Relaxed crystal structures

Sn2NI (C2/c), relaxed in r2SCAN+rVV10:
{"group": "C2/c", "cell": {"a": 7.243, "b": 10.975, "c": 6.002, "beta": 114.83}, "sites": [["Sn", "8f", 0.1826, 0.0969, 0.0936], ["N", "4e", 0, 0.9994, 0.25], ["I", "4e", 0, 0.3738, 0.25]]}

Sn4SeS3 (R3), relaxed in r2SCAN+rVV10:
{"group": "R3", "cell": {"a": 8.876, "c": 9.223}, "sites": [["Sn", "3a", 0, 0, 0], ["Sn", "9b", 0.1535, 0.8201, 0.3593], ["Se", "3a", 0, 0, 0.5352], ["S", "9b", 0.8119, 0.0849, 0.1605]]}

Sn3GeS4 (R3), relaxed in r2SCAN+rVV10:
{"group": "R3", "cell": {"a": 8.209, "c": 10.529}, "sites": [["Ge", "3a", 0, 0, 0], ["Sn", "9b", 0.1636, 0.8385, 0.3162], ["S", "3a", 0, 0, 0.5598], ["S", "9b", 0.7899, 0.0676, 0.12]]}

PbSn3S4 (R3), no spin, relaxed in r2SCAN+rVV10:
{"group": "R3", "cell": {"a": 8.168, "c": 10.845}, "sites": [["Pb", "3a", 0, 0, 0], ["Sn", "9b", 0.1628, 0.8346, 0.3278], ["S", "3a", 0, 0, 0.5647], ["S", "9b", 0.7753, 0.0982, 0.1507]]}

Sn8SeS7 (R3), relaxed in r2SCAN+rVV10:
{"group": "R3", "cell": {"a": 8.774, "c": 18.905}, "sites": [["Sn", "3a", 0, 0, 0], ["Sn", "3a", 0, 0, 0.4987], ["Sn", "9b", 0.834, 0.182, 0.1747], ["Sn", "9b", 0.8396, 0.1771, 0.6752], ["Se", "3a", 0, 0, 0.2738], ["S", "3a", 0, 0, 0.778], ["S", "9b", 0.1986, 0.9248, 0.0775], ["S", "9b", 0.1942, 0.9206, 0.5773]]}

PbSn7S8 (R3), relaxed in r2SCAN+rVV10:
{"group": "R3", "cell": {"a": 8.268, "c": 21.453}, "sites": [["Pb", "3a", 0, 0, 0], ["Sn", "3a", 0, 0, 0.5076], ["Sn", "9b", 0.8398, 0.1653, 0.1663], ["Sn", "9b", 0.8323, 0.1623, 0.6685], ["S", "3a", 0, 0, 0.2887], ["S", "3a", 0, 0, 0.7897], ["S", "9b", 0.2227, 0.9179, 0.0748], ["S", "9b", 0.2217, 0.9234, 0.5754]]}

PbSn6GeS8 (R3), no spin, relaxed in r2SCAN+rVV10:
{"group": "R3", "cell": {"a": 8.158, "c": 21.609}, "sites": [["Pb", "3a", 0, 0, 0], ["Ge", "3a", 0, 0, 0.5165], ["Sn", "9b", 0.8475, 0.1678, 0.1659], ["Sn", "9b", 0.829, 0.1575, 0.6694], ["S", "3a", 0, 0, 0.288], ["S", "3a", 0, 0, 0.7906], ["S", "9b", 0.2208, 0.9123, 0.0738], ["S", "9b", 0.2136, 0.9276, 0.5739]]}

PbSn6GeS8 (R3), relaxed in r2SCAN+rVV10:
{"group": "R3", "cell": {"a": 8.155, "c": 21.619}, "sites": [["Pb", "3a", 0, 0, 0], ["Ge", "3a", 0, 0, 0.5165], ["Sn", "9b", 0.8475, 0.1676, 0.1659], ["Sn", "9b", 0.8291, 0.1575, 0.6693], ["S", "3a", 0, 0, 0.2879], ["S", "3a", 0, 0, 0.7906], ["S", "9b", 0.221, 0.9123, 0.0738], ["S", "9b", 0.2136, 0.9275, 0.5739]]}

PbSn6GeS8 (R3), relaxed in optB88-vdW:
{"group": "R3", "cell": {"a": 8.277, "c": 21.354}, "sites": [["Pb", "3a", 0, 0, 0], ["Ge", "3a", 0, 0, 0.5147], ["Sn", "9b", 0.847, 0.1761, 0.164], ["Sn", "9b", 0.8316, 0.1678, 0.6671], ["S", "3a", 0, 0, 0.2756], ["S", "3a", 0, 0, 0.777], ["S", "9b", 0.2044, 0.8862, 0.075], ["S", "9b", 0.1969, 0.8998, 0.5741]]}

PbSn6GeS8 (Pm), relaxed in r2SCAN+rVV10:
{"group": "Pm", "cell": {"a": 11.195, "b": 7.872, "c": 4.432, "beta": 89.58}, "sites": [["Pb", "1a", 0.115, 0, 0.105], ["Ge", "1b", 0.1359, 0.5, 0.1557], ["Sn", "1a", 0.6211, 0, 0.3641], ["Sn", "1b", 0.6187, 0.5, 0.368], ["Sn", "2c", 0.883, 0.255, 0.8615], ["Sn", "2c", 0.3816, 0.2518, 0.6234], ["S", "1a", 0.3572, 0, 0.0056], ["S", "1b", 0.3481, 0.5, 0.0219], ["S", "1a", 0.8534, 0, 0.4777], ["S", "1b", 0.8509, 0.5, 0.4718], ["S", "2c", 0.6529, 0.2509, 0.9762], ["S", "2c", 0.1523, 0.2641, 0.51]]}

PbSn6GeS8 (Cm), relaxed in r2SCAN+rVV10:
{"group": "Cm", "cell": {"a": 12.291, "b": 8.188, "c": 8.35, "beta": 112.19}, "sites": [["Pb", "2a", 0, 0, 0], ["Sn", "2a", 0.0164, 0, 0.4964], ["Sn", "2a", 0.5083, 0, 0.5024], ["Sn", "4b", 0.2641, 0.2703, 0.4161], ["Sn", "4b", 0.2691, 0.226, 0.922], ["Ge", "2a", 0.5284, 0, 0.9833], ["S", "2a", 0.239, 0, 0.6754], ["S", "2a", 0.2442, 0, 0.1294], ["S", "2a", 0.7324, 0, 0.1669], ["S", "2a", 0.7395, 0, 0.6258], ["S", "4b", 0.0391, 0.2342, 0.2979], ["S", "4b", 0.0445, 0.2777, 0.8006]]}
